Relaxed structures from a DFT study of a Si dangling bond (backed by three O) near the interface of SiO2 on the polar faces of 4H-SiC

They can include metastable forms and reference structures, such as a clean host or a free molecule. Learned potentials proposed many of the starting structures, and made any amorphous part.

A reaction's end (C91H9O64Si120, net moment 1 μB), relaxed in r2SCAN:
284
Lattice="11.0972 0 0 -0.4268 11.089 0 -0.8096 0.6209 25.9901" pbc="T T T"
C 4.064 4.641 0.493
C 4.936 1.64 0.642
C 3.177 7.63 0.627
C 7.967 1.047 0.735
C 0.982 5.304 0.73
C 6.166 6.865 0.697
C 8.283 9.03 0.7
C 10.856 0.113 0.759
C 1.894 2.385 0.755
C 10.02 3.057 0.778
C 7.038 3.893 0.772
C 9.189 6.068 0.81
C 0.19 8.291 0.799
C 5.309 9.819 0.782
C 2.323 10.564 0.754
Si 3.632 2.902 1.236
Si 2.763 5.858 1.176
Si 6.599 2.181 1.349
Si 5.743 5.131 1.297
Si 4.885 8.088 1.339
Si 1.9 8.822 1.344
Si 7.039 10.324 1.277
Si 1.464 0.665 1.382
Si 0.612 3.578 1.387
Si 8.742 4.32 1.388
Si -0.22 6.588 1.436
Si 7.862 7.324 1.354
Si 9.99 9.501 1.381
Si 4.038 11.047 1.362
Si 9.642 1.368 1.496
C 2.757 5.842 3.124
C 6.597 2.15 3.232
C 3.623 2.9 3.162
C 5.732 5.111 3.194
C 7.881 7.318 3.234
C 4.883 8.073 3.217
C 1.91 8.804 3.23
C 7.039 10.309 3.192
C 4.039 11.038 3.239
C 1.474 0.666 3.259
C 9.606 1.389 3.328
C 0.622 3.609 3.26
C 8.74 4.355 3.259
C -0.218 6.573 3.287
C 10.004 9.523 3.26
Si 5.313 3.385 3.839
Si 2.342 4.125 3.824
Si 4.453 6.341 3.823
Si 6.595 8.57 3.837
Si 6.177 0.427 3.862
Si 3.187 1.178 3.857
Si 0.214 1.894 3.917
Si 8.301 2.629 3.891
Si 10.45 4.843 3.892
Si 7.441 5.593 3.855
Si 1.501 7.069 3.853
Si 9.586 7.804 3.888
Si 3.612 9.306 3.866
Si 0.624 10.025 3.88
Si 8.729 10.753 3.899
C 5.315 3.375 5.743
C 2.345 4.119 5.736
C 7.444 5.59 5.747
C 4.455 6.337 5.73
C 1.495 7.068 5.748
C 6.593 8.559 5.739
C 6.172 0.411 5.755
C 3.187 1.166 5.761
C 0.203 1.891 5.794
C 8.299 2.627 5.771
C 10.445 4.844 5.771
C 9.587 7.801 5.772
C 3.61 9.297 5.76
C 0.624 10.023 5.776
C 8.727 10.749 5.781
Si 1.484 0.663 6.405
Si 9.581 1.391 6.389
Si 6.589 2.133 6.38
Si 3.615 2.887 6.387
Si 0.642 3.624 6.384
Si 8.729 4.356 6.374
Si 5.732 5.106 6.363
Si 2.763 5.839 6.383
Si -0.214 6.573 6.376
Si 7.867 7.321 6.367
Si 4.887 8.061 6.374
Si 1.91 8.792 6.391
Si 10.013 9.526 6.402
Si 7.017 10.273 6.398
Si 4.04 11.019 6.391
C 7.866 7.329 8.248
C 1.482 0.667 8.298
C 9.58 1.39 8.265
C 6.584 2.125 8.267
C 3.616 2.884 8.29
C 0.645 3.626 8.265
C 8.733 4.356 8.255
C 5.73 5.11 8.25
C 2.762 5.84 8.286
C -0.211 6.581 8.256
C 4.889 8.062 8.273
C 1.91 8.794 8.286
C 10.014 9.533 8.29
C 7.017 10.277 8.293
C 4.037 11.018 8.292
Si 6.997 3.857 8.847
Si 9.165 6.111 8.84
Si 7.877 0.916 8.921
Si 4.885 1.648 8.943
Si 1.913 2.398 8.927
Si 10.039 3.107 8.859
Si 4.037 4.607 8.921
Si 1.054 5.345 8.916
Si 6.167 6.829 8.897
Si 3.191 7.564 8.921
Si 0.202 8.301 8.912
Si 8.3 9.045 8.911
Si 5.312 9.782 8.926
Si 2.334 10.521 8.923
Si -0.661 11.263 8.915
C 10.048 3.098 10.724
C 6.99 3.851 10.703
C 9.164 6.118 10.694
C 7.881 0.923 10.837
C 1.911 2.407 10.836
C 4.04 4.609 10.831
C 1.052 5.343 10.83
C 6.17 6.829 10.801
C 3.195 7.568 10.834
C 0.2 8.297 10.808
C 8.299 9.047 10.809
C 5.312 9.783 10.838
C 2.33 10.523 10.818
C -0.664 11.271 10.809
C 4.883 1.645 10.874
Si 8.733 4.356 11.131
Si 1.473 0.674 11.42
Si 5.773 5.089 11.404
Si -0.259 6.563 11.413
Si 7.888 7.3 11.406
Si 1.902 8.799 11.436
Si 10.017 9.541 11.41
Si 7.024 10.279 11.449
Si 9.593 1.427 11.461
Si 6.606 2.167 11.457
Si 3.606 2.897 11.497
Si 0.601 3.617 11.461
Si 2.765 5.841 11.455
Si 4.904 8.058 11.471
Si 4.023 10.996 11.485
C 8.736 4.338 12.861
C 1.479 0.669 13.286
C 5.812 5.076 13.294
C -0.285 6.533 13.321
C 7.902 7.271 13.309
C 1.886 8.79 13.328
C 10.018 9.558 13.29
C 7.021 10.277 13.348
C 9.585 1.45 13.441
C 6.62 2.174 13.393
C 0.562 3.618 13.415
C 2.78 5.852 13.367
C 4.919 8.049 13.428
C 4.021 10.974 13.421
C 3.581 2.912 13.468
Si 7.634 5.441 13.837
Si 8.357 2.869 13.914
Si 10.201 4.791 13.882
Si 4.545 6.292 13.923
Si 1.419 7.063 13.91
Si 9.597 7.814 13.864
Si 0.619 10.04 13.904
Si 8.731 10.781 13.943
Si 6.171 0.43 13.965
Si 3.163 1.142 13.972
Si 0.223 1.869 13.994
Si 5.344 3.402 13.952
Si 2.244 4.181 14.022
Si 6.663 8.523 13.978
Si 3.567 9.21 14.054
C 8.724 4.397 15.185
H 1.275 7.132 15.362
O 9.534 7.951 15.507
O 6.044 0.455 15.59
O 2.96 1.03 15.614
O 5.489 3.599 15.609
O 4.739 6.154 15.578
O 6.975 8.57 15.626
O 0.684 10.203 15.561
O 8.729 10.529 15.585
O 0.42 1.655 15.672
O 1.995 4.457 15.654
O 3.388 8.925 15.713
Si 8.48 9.015 16.137
Si 1.529 0.549 16.227
H 8.712 4.439 16.273
Si 5.136 4.886 16.499
Si 6.178 0.769 17.14
H 10.373 1.777 17.064
Si 2.366 5.107 17.075
Si 3.041 8.225 17.133
O 2.414 6.725 17.155
O 7.423 1.767 17.366
O 3.85 4.553 17.435
O 4.862 1.525 17.742
O 6.217 5.277 17.666
O 8.725 8.984 17.718
O 1.225 11.51 17.839
O 5.942 10.399 17.859
O 10.022 1.625 17.957
O 4.463 8.059 17.966
O 2.073 9.099 18.091
O 1.457 4.559 18.302
Si 8.591 2.165 18.408
O 8.627 3.796 18.582
O 8.915 6.506 18.739
Si 5.54 9.078 18.679
Si 8.372 8.025 18.956
Si 1.458 10.333 18.95
H 4.427 6.802 19.102
O 6.749 8.076 19.055
Si 4.503 2.202 19.16
Si 5.911 4.972 19.223
O 2.945 2.592 19.311
O 5.379 3.514 19.518
Si 8.674 5.109 19.526
Si 1.836 3.707 19.629
O 4.627 6.035 19.731
O 0.042 10.026 19.655
O 8.171 1.45 19.798
O 4.836 9.539 20.041
H 3.804 5.627 20.142
O 0.497 3.039 20.215
O 7.165 5.286 20.154
O 2.49 10.665 20.182
O 4.956 1.147 20.278
O 9.011 8.63 20.294
O 9.759 4.898 20.69
Si 4.034 10.765 20.712
O 2.46 4.748 20.794
Si 10.081 9.714 20.839
Si 8.664 1.18 21.31
Si -0.538 3.634 21.33
O 9.265 11.016 21.339
O 9.507 2.505 21.746
O 1.055 6.734 21.726
O -0.235 9.036 22.08
O 7.335 0.946 22.214
Si 1.669 5.3 22.164
O 4.501 10.697 22.252
O 0.457 4.245 22.474
Si 0.198 7.653 22.77
Si 5.619 11.542 23.1
O 9.982 6.79 23.195
O 2.589 5.551 23.452
O 5.227 1.604 23.838
O 1.164 7.913 24.037
O 8.867 4.457 24.081
O 4.074 3.707 24.2
O 9.776 2.034 24.311
O 5.099 5.993 24.301
O 3.944 8.179 24.264
O 6.682 8.257 24.27
O 2.388 10.115 24.324
O 8.707 10.387 24.321
O 6.162 10.657 24.313
O 0.004 11.236 24.327
O 2.626 1.578 24.352
Si 9.602 5.88 24.48
Si 3.693 5.19 24.612
Si 4.066 2.217 24.762
Si 5.333 7.517 24.828
Si 2.455 8.566 24.778
Si 7.323 9.676 24.845
Si 1.503 11.318 24.909
Si 9.64 11.628 24.894
Si 8.81 3.125 25.049
O 7.457 2.145 25.318
O -0.076 5.681 25.28
O 8.55 6.763 25.346
H 1.001 3.017 25.65
H 6.265 4.501 25.668
H -0.643 8.867 25.694
H 4.465 10.45 25.68

A reaction's end (C91H9O64Si120, net moment 1 μB), relaxed in r2SCAN:
284
Lattice="11.0972 0 0 -0.4268 11.089 0 -0.8096 0.6209 25.9901" pbc="T T T"
C 4.061 4.644 0.488
C 4.933 1.642 0.637
C 3.173 7.632 0.622
C 7.963 1.049 0.73
C 0.978 5.306 0.725
C 6.162 6.867 0.693
C 8.279 9.033 0.695
C 2.319 10.566 0.75
C 10.852 0.115 0.755
C 1.89 2.387 0.75
C 10.016 3.06 0.773
C 7.034 3.896 0.767
C 9.185 6.07 0.806
C 0.186 8.293 0.795
C 5.305 9.821 0.777
Si 3.628 2.904 1.231
Si 2.759 5.86 1.171
Si 6.595 2.183 1.344
Si 5.739 5.133 1.293
Si 7.858 7.326 1.35
Si 4.881 8.09 1.334
Si 1.896 8.825 1.339
Si 7.035 10.326 1.272
Si 1.46 0.668 1.377
Si 0.608 3.58 1.382
Si 8.739 4.322 1.383
Si -0.224 6.59 1.432
Si 9.986 9.503 1.376
Si 4.034 11.049 1.357
Si 9.638 1.371 1.491
C 2.753 5.845 3.12
C 6.593 2.153 3.227
C 3.619 2.902 3.158
C 5.728 5.114 3.189
C 7.877 7.32 3.229
C 4.879 8.075 3.212
C 1.906 8.806 3.225
C 7.035 10.312 3.187
C 4.036 11.04 3.234
C 1.47 0.669 3.255
C 9.602 1.391 3.324
C 0.618 3.611 3.256
C 8.736 4.357 3.255
C -0.222 6.575 3.282
C 10.001 9.525 3.255
Si 5.31 3.388 3.834
Si 2.338 4.127 3.819
Si 4.449 6.343 3.818
Si 1.497 7.071 3.848
Si 6.591 8.572 3.833
Si 6.174 0.429 3.857
Si 3.184 1.18 3.852
Si 0.211 1.897 3.912
Si 8.297 2.631 3.886
Si 10.447 4.845 3.887
Si 7.438 5.595 3.85
Si 9.582 7.806 3.883
Si 3.608 9.309 3.861
Si 0.62 10.027 3.876
Si 8.725 10.755 3.894
C 5.311 3.377 5.739
C 2.342 4.121 5.731
C 7.441 5.593 5.742
C 4.452 6.339 5.725
C 1.491 7.07 5.744
C 6.589 8.561 5.734
C 6.168 0.414 5.75
C 3.183 1.168 5.756
C 0.199 1.894 5.79
C 8.296 2.629 5.767
C 10.441 4.847 5.766
C 9.583 7.804 5.768
C 3.606 9.299 5.756
C 0.62 10.025 5.771
C 8.723 10.752 5.776
Si 1.48 0.666 6.4
Si 9.577 1.393 6.385
Si 6.585 2.135 6.376
Si 3.611 2.889 6.382
Si 0.638 3.626 6.379
Si 8.726 4.359 6.369
Si 5.729 5.108 6.358
Si 2.76 5.841 6.379
Si -0.218 6.575 6.371
Si 7.863 7.324 6.363
Si 4.883 8.063 6.369
Si 1.907 8.794 6.386
Si 10.009 9.529 6.397
Si 7.014 10.275 6.393
Si 4.036 11.021 6.386
C 5.727 5.112 8.246
C 7.862 7.332 8.243
C 1.479 0.669 8.293
C 9.576 1.393 8.261
C 6.581 2.128 8.263
C 3.613 2.886 8.285
C 0.642 3.628 8.261
C 8.729 4.359 8.25
C 2.758 5.842 8.281
C -0.214 6.583 8.252
C 4.886 8.064 8.269
C 1.906 8.797 8.281
C 10.011 9.535 8.285
C 7.014 10.279 8.288
C 4.034 11.02 8.287
Si 6.993 3.86 8.842
Si 9.161 6.113 8.835
Si 7.873 0.918 8.916
Si 4.881 1.651 8.938
Si 1.909 2.401 8.923
Si 10.035 3.11 8.855
Si 4.033 4.61 8.916
Si 1.051 5.347 8.911
Si 6.164 6.832 8.892
Si 3.187 7.567 8.917
Si 0.198 8.303 8.907
Si 8.296 9.047 8.907
Si 5.308 9.784 8.921
Si 2.33 10.523 8.918
Si -0.665 11.266 8.91
C 10.044 3.1 10.719
C 6.986 3.853 10.698
C 9.16 6.12 10.69
C 7.877 0.925 10.832
C 1.907 2.41 10.831
C 4.036 4.612 10.826
C 1.048 5.345 10.826
C 6.166 6.832 10.796
C 3.191 7.571 10.829
C 0.197 8.299 10.803
C 8.295 9.049 10.805
C 5.309 9.785 10.833
C 2.326 10.525 10.813
C -0.668 11.274 10.804
C 4.88 1.648 10.869
Si 8.73 4.358 11.126
Si 1.469 0.677 11.415
Si 5.77 5.091 11.399
Si 2.761 5.844 11.45
Si -0.263 6.565 11.409
Si 7.885 7.302 11.401
Si 1.898 8.801 11.431
Si 10.013 9.543 11.406
Si 7.021 10.281 11.444
Si 9.589 1.429 11.456
Si 6.603 2.17 11.452
Si 3.602 2.9 11.492
Si 0.597 3.619 11.456
Si 4.901 8.06 11.466
Si 4.019 10.998 11.48
C 8.732 4.34 12.856
C 1.475 0.672 13.281
C 5.809 5.078 13.289
C -0.288 6.535 13.317
C 7.899 7.273 13.304
C 1.883 8.793 13.323
C 10.014 9.56 13.285
C 7.017 10.279 13.343
C 9.582 1.452 13.436
C 6.616 2.176 13.389
C 0.558 3.62 13.41
C 2.776 5.854 13.363
C 4.915 8.051 13.423
C 4.018 10.976 13.416
C 3.577 2.915 13.463
Si 7.63 5.443 13.833
Si 8.353 2.871 13.91
Si 5.341 3.405 13.947
Si 10.197 4.793 13.878
Si 4.542 6.294 13.919
Si 1.416 7.065 13.905
Si 9.593 7.816 13.859
Si 0.616 10.042 13.9
Si 8.727 10.784 13.938
Si 6.168 0.432 13.96
Si 3.159 1.145 13.967
Si 0.219 1.872 13.989
Si 2.24 4.184 14.017
Si 6.659 8.525 13.973
Si 3.564 9.213 14.049
C 8.72 4.4 15.181
H 1.271 7.134 15.357
O 9.53 7.954 15.502
O 6.04 0.457 15.586
O 2.956 1.033 15.61
O 5.485 3.601 15.604
O 1.991 4.46 15.649
O 4.734 6.156 15.573
O 6.971 8.573 15.622
O 0.681 10.206 15.557
O 8.726 10.531 15.581
O 0.416 1.657 15.667
O 3.385 8.927 15.708
Si 8.476 9.018 16.132
Si 1.525 0.551 16.222
H 8.709 4.441 16.268
Si 5.133 4.888 16.494
Si 6.173 0.771 17.135
H 10.369 1.781 17.059
Si 2.362 5.109 17.07
Si 3.037 8.227 17.128
O 2.411 6.728 17.151
O 7.419 1.77 17.362
O 3.846 4.555 17.429
O 4.857 1.528 17.736
O 6.213 5.28 17.661
O 8.721 8.987 17.714
O 1.221 11.513 17.834
O 5.938 10.402 17.855
O 10.018 1.629 17.951
O 4.459 8.061 17.961
O 2.07 9.102 18.086
O 1.453 4.562 18.297
Si 8.586 2.168 18.403
O 8.622 3.799 18.578
O 8.912 6.509 18.735
Si 5.536 9.08 18.674
Si 1.454 10.336 18.945
Si 8.368 8.028 18.951
H 4.423 6.805 19.096
O 6.745 8.079 19.05
Si 4.499 2.204 19.155
Si 5.907 4.975 19.218
O 2.942 2.595 19.307
O 5.376 3.516 19.513
Si 8.67 5.112 19.521
Si 1.832 3.71 19.625
O 4.623 6.038 19.725
O 0.039 10.028 19.651
O 8.167 1.453 19.793
O 4.831 9.542 20.036
O 7.161 5.29 20.149
H 3.8 5.631 20.137
O 0.493 3.043 20.21
O 2.486 10.669 20.178
O 4.952 1.15 20.272
O 9.006 8.633 20.29
O 9.754 4.901 20.686
Si 4.03 10.768 20.707
O 2.455 4.751 20.789
Si 10.077 9.716 20.835
Si 8.661 1.183 21.306
Si -0.542 3.637 21.325
O 9.262 11.02 21.335
O 9.503 2.508 21.742
O 1.05 6.737 21.722
O -0.239 9.039 22.075
O 7.331 0.948 22.209
Si 1.665 5.303 22.16
O 4.497 10.701 22.247
O 0.453 4.248 22.469
Si 0.194 7.656 22.765
Si 5.615 11.545 23.095
O 9.978 6.792 23.19
O 2.585 5.554 23.447
O 5.224 1.607 23.833
O 1.16 7.916 24.033
O 8.863 4.46 24.076
O 4.069 3.709 24.195
O 2.623 1.58 24.348
O 9.772 2.036 24.306
O 5.095 5.995 24.296
O 3.94 8.181 24.259
O 6.678 8.259 24.265
O 2.385 10.118 24.319
O 8.703 10.389 24.317
O 6.158 10.66 24.308
O 0 11.238 24.322
Si 9.598 5.882 24.476
Si 3.689 5.192 24.607
Si 4.062 2.219 24.757
Si 5.329 7.519 24.823
Si 2.451 8.569 24.774
Si 7.319 9.678 24.841
Si 1.499 11.32 24.904
Si 9.636 11.63 24.889
Si 8.807 3.127 25.045
O 7.454 2.147 25.314
O -0.08 5.683 25.276
O 8.546 6.765 25.341
H 0.997 3.019 25.646
H 6.261 4.503 25.663
H -0.646 8.869 25.69
H 4.461 10.452 25.675

A reaction's end (C91H9O64Si120, net moment 1 μB), relaxed in r2SCAN:
284
Lattice="11.0972 0 0 -0.4268 11.089 0 -0.8096 0.6209 25.9901" pbc="T T T"
C 4.058 4.634 0.504
C 4.929 1.634 0.642
C 3.167 7.624 0.622
C 7.958 1.04 0.73
C 0.968 5.301 0.721
C 6.156 6.861 0.695
C 8.273 9.026 0.696
C 10.848 0.111 0.756
C 1.883 2.381 0.753
C 10.01 3.05 0.779
C 7.03 3.888 0.771
C 9.179 6.066 0.812
C 0.18 8.288 0.796
C 5.3 9.815 0.777
C 2.314 10.559 0.751
Si 3.623 2.897 1.229
Si 2.75 5.852 1.164
Si 6.593 2.174 1.341
Si 5.735 5.129 1.289
Si 7.85 7.32 1.347
Si 4.874 8.084 1.326
Si 1.893 8.817 1.336
Si 7.03 10.32 1.264
Si 1.456 0.66 1.372
Si 0.602 3.578 1.376
Si 8.734 4.316 1.385
Si -0.228 6.584 1.429
Si 9.98 9.498 1.37
Si 4.03 11.041 1.355
Si 9.63 1.364 1.488
C 2.748 5.842 3.12
C 6.593 2.15 3.23
C 3.618 2.897 3.158
C 5.727 5.111 3.19
C 7.873 7.318 3.23
C 4.876 8.071 3.211
C 1.903 8.804 3.226
C 7.032 10.31 3.185
C 4.033 11.035 3.235
C 1.466 0.667 3.253
C 9.6 1.387 3.324
C 0.617 3.608 3.256
C 8.734 4.355 3.258
C -0.223 6.571 3.283
C 9.998 9.52 3.253
Si 5.308 3.386 3.837
Si 2.339 4.125 3.816
Si 7.436 5.593 3.85
Si 4.447 6.34 3.818
Si 1.495 7.071 3.846
Si 6.59 8.57 3.831
Si 6.169 0.428 3.855
Si 3.183 1.177 3.851
Si 0.209 1.895 3.914
Si 8.297 2.631 3.885
Si 10.444 4.843 3.886
Si 9.58 7.803 3.883
Si 3.605 9.306 3.859
Si 0.617 10.025 3.874
Si 8.725 10.75 3.892
C 6.169 0.417 5.749
C 5.313 3.38 5.739
C 2.343 4.125 5.73
C 7.442 5.595 5.742
C 4.453 6.343 5.724
C 1.493 7.073 5.744
C 6.589 8.565 5.732
C 3.184 1.172 5.755
C 0.2 1.897 5.79
C 8.297 2.631 5.766
C 10.443 4.849 5.766
C 9.584 7.807 5.767
C 3.607 9.303 5.755
C 0.621 10.029 5.77
C 8.724 10.754 5.774
Si 1.481 0.668 6.4
Si 9.579 1.395 6.383
Si 6.585 2.138 6.375
Si 3.612 2.893 6.383
Si 0.64 3.629 6.378
Si 8.728 4.361 6.37
Si 5.729 5.111 6.358
Si 2.762 5.844 6.379
Si -0.216 6.578 6.37
Si 7.864 7.327 6.361
Si 4.884 8.067 6.368
Si 1.907 8.798 6.387
Si 10.01 9.531 6.396
Si 7.015 10.277 6.392
Si 4.037 11.026 6.387
C 8.732 4.36 8.248
C 5.727 5.114 8.243
C -0.211 6.584 8.247
C 7.863 7.334 8.238
C 1.48 0.672 8.291
C 9.578 1.393 8.257
C 6.582 2.129 8.259
C 3.614 2.888 8.284
C 0.645 3.63 8.258
C 2.76 5.844 8.279
C 4.887 8.066 8.265
C 1.908 8.799 8.279
C 10.012 9.537 8.282
C 7.015 10.281 8.285
C 4.035 11.022 8.286
Si 6.994 3.861 8.838
Si 9.164 6.117 8.83
Si 7.875 0.919 8.915
Si 4.883 1.654 8.939
Si 1.911 2.403 8.925
Si 10.04 3.109 8.851
Si 4.034 4.611 8.918
Si 1.054 5.349 8.912
Si 6.165 6.834 8.89
Si 3.19 7.568 8.918
Si 0.199 8.303 8.904
Si 8.297 9.048 8.905
Si 5.31 9.786 8.922
Si 2.332 10.525 8.917
Si -0.663 11.268 8.909
C 10.052 3.098 10.713
C 6.987 3.852 10.689
C 9.164 6.123 10.68
C 7.88 0.924 10.826
C 1.909 2.412 10.833
C 4.039 4.612 10.827
C 1.053 5.346 10.824
C 6.168 6.833 10.789
C 3.195 7.57 10.827
C 0.196 8.298 10.797
C 8.297 9.048 10.802
C 5.311 9.786 10.829
C 2.328 10.526 10.807
C -0.666 11.277 10.802
C 4.881 1.653 10.869
Si 8.734 4.358 11.109
Si 1.474 0.678 11.415
Si 5.773 5.096 11.395
Si -0.255 6.564 11.406
Si 7.884 7.302 11.396
Si 1.9 8.802 11.428
Si 10.016 9.546 11.403
Si 7.022 10.282 11.447
Si 9.588 1.429 11.456
Si 6.608 2.167 11.45
Si 3.602 2.904 11.505
Si 0.604 3.624 11.46
Si 2.766 5.846 11.462
Si 4.904 8.062 11.47
Si 4.023 11 11.483
C 8.741 4.343 12.834
C 1.479 0.68 13.274
C 5.818 5.083 13.275
C -0.281 6.537 13.311
C 7.903 7.275 13.295
C 1.883 8.799 13.307
C 10.019 9.562 13.274
C 7.022 10.284 13.338
C 9.586 1.456 13.436
C 6.624 2.179 13.378
C 0.565 3.627 13.413
C 2.784 5.861 13.37
C 4.923 8.056 13.417
C 4.021 10.982 13.406
C 3.584 2.924 13.472
Si 7.638 5.441 13.809
Si 8.357 2.882 13.889
Si 10.197 4.795 13.863
Si 4.557 6.298 13.934
Si 1.424 7.076 13.911
Si 9.599 7.819 13.859
Si 0.62 10.049 13.896
Si 8.731 10.783 13.938
Si 6.169 0.436 13.965
Si 3.166 1.15 13.971
Si 0.227 1.877 14
Si 5.354 3.412 13.963
Si 6.666 8.53 13.977
Si 3.563 9.218 14.043
Si 2.241 4.199 14.053
C 8.721 4.408 15.159
H 1.269 7.155 15.36
O 9.543 7.954 15.49
O 0.676 10.215 15.544
O 6.039 0.474 15.58
O 2.962 1.03 15.604
O 5.544 3.613 15.593
O 4.795 6.153 15.565
O 6.994 8.572 15.613
O 8.738 10.53 15.572
O 0.432 1.664 15.663
O 1.953 4.495 15.664
O 3.353 8.942 15.671
Si 8.495 9.02 16.142
Si 1.534 0.55 16.231
H 8.7 4.447 16.245
Si 5.183 4.89 16.522
Si 6.213 0.783 17.14
H 10.393 1.754 17.096
Si 2.396 5.114 17.106
O 2.479 6.734 17.116
Si 3.074 8.245 17.122
O 7.441 1.815 17.31
O 3.865 4.499 17.365
O 6.253 5.278 17.664
O 8.781 8.974 17.708
O 4.882 1.466 17.774
O 6.09 10.425 17.824
O 1.227 11.507 17.832
O 4.522 8.189 17.854
O 10.003 1.526 17.952
O 2.066 9.096 18.06
O 1.5 4.588 18.345
Si 8.6 2.162 18.386
O 8.726 3.782 18.524
Si 5.605 9.113 18.631
O 8.949 6.488 18.697
Si 8.405 7.998 18.937
Si 1.475 10.325 18.941
O 6.791 8.092 19.02
Si 4.54 2.233 19.17
O 2.973 2.601 19.29
Si 5.871 5.045 19.262
H 4.501 6.783 19.253
O 5.475 3.498 19.441
Si 8.695 5.086 19.488
Si 1.864 3.703 19.672
O 0.062 10.028 19.655
O 8.142 1.449 19.769
O 4.685 5.999 19.78
O 4.912 9.616 19.983
O 7.219 5.241 20.131
O 0.497 3 20.197
O 2.518 10.652 20.158
O 4.944 1.19 20.329
O 9.05 8.592 20.279
O 9.786 4.882 20.655
Si 4.059 10.78 20.685
Si 10.089 9.702 20.822
O 2.4 4.62 20.917
Si 8.651 1.168 21.273
Si -0.539 3.608 21.302
O 9.245 10.994 21.308
H 3.339 7.994 21.511
O 9.491 2.483 21.726
O 1.024 6.687 21.76
O -0.231 9.036 22.078
O 7.335 0.925 22.205
Si 1.625 5.239 22.197
O 4.505 10.666 22.239
O 0.375 4.216 22.517
Si 0.183 7.643 22.76
Si 5.614 11.522 23.073
O 9.948 6.813 23.207
O 2.504 5.511 23.53
O 5.218 1.573 23.836
O 1.136 7.92 24.047
O 8.823 4.464 24.097
O 4.101 3.703 24.22
O 9.763 2.035 24.312
O 5.07 5.991 24.308
O 3.935 8.188 24.271
O 6.674 8.247 24.274
O 2.383 10.117 24.329
O 8.705 10.377 24.328
O 6.158 10.654 24.31
O -0.004 11.239 24.327
O 2.617 1.585 24.363
Si 9.58 5.882 24.469
Si 3.67 5.178 24.608
Si 4.069 2.208 24.749
Si 5.319 7.513 24.816
Si 2.437 8.562 24.762
Si 7.314 9.669 24.833
Si 1.495 11.32 24.898
Si 9.629 11.628 24.881
Si 8.794 3.125 25.041
O 7.443 2.141 25.322
O -0.102 5.667 25.281
O 8.539 6.766 25.354
H 0.993 3.014 25.648
H 6.252 4.498 25.667
H -0.649 8.861 25.691
H 4.458 10.446 25.674
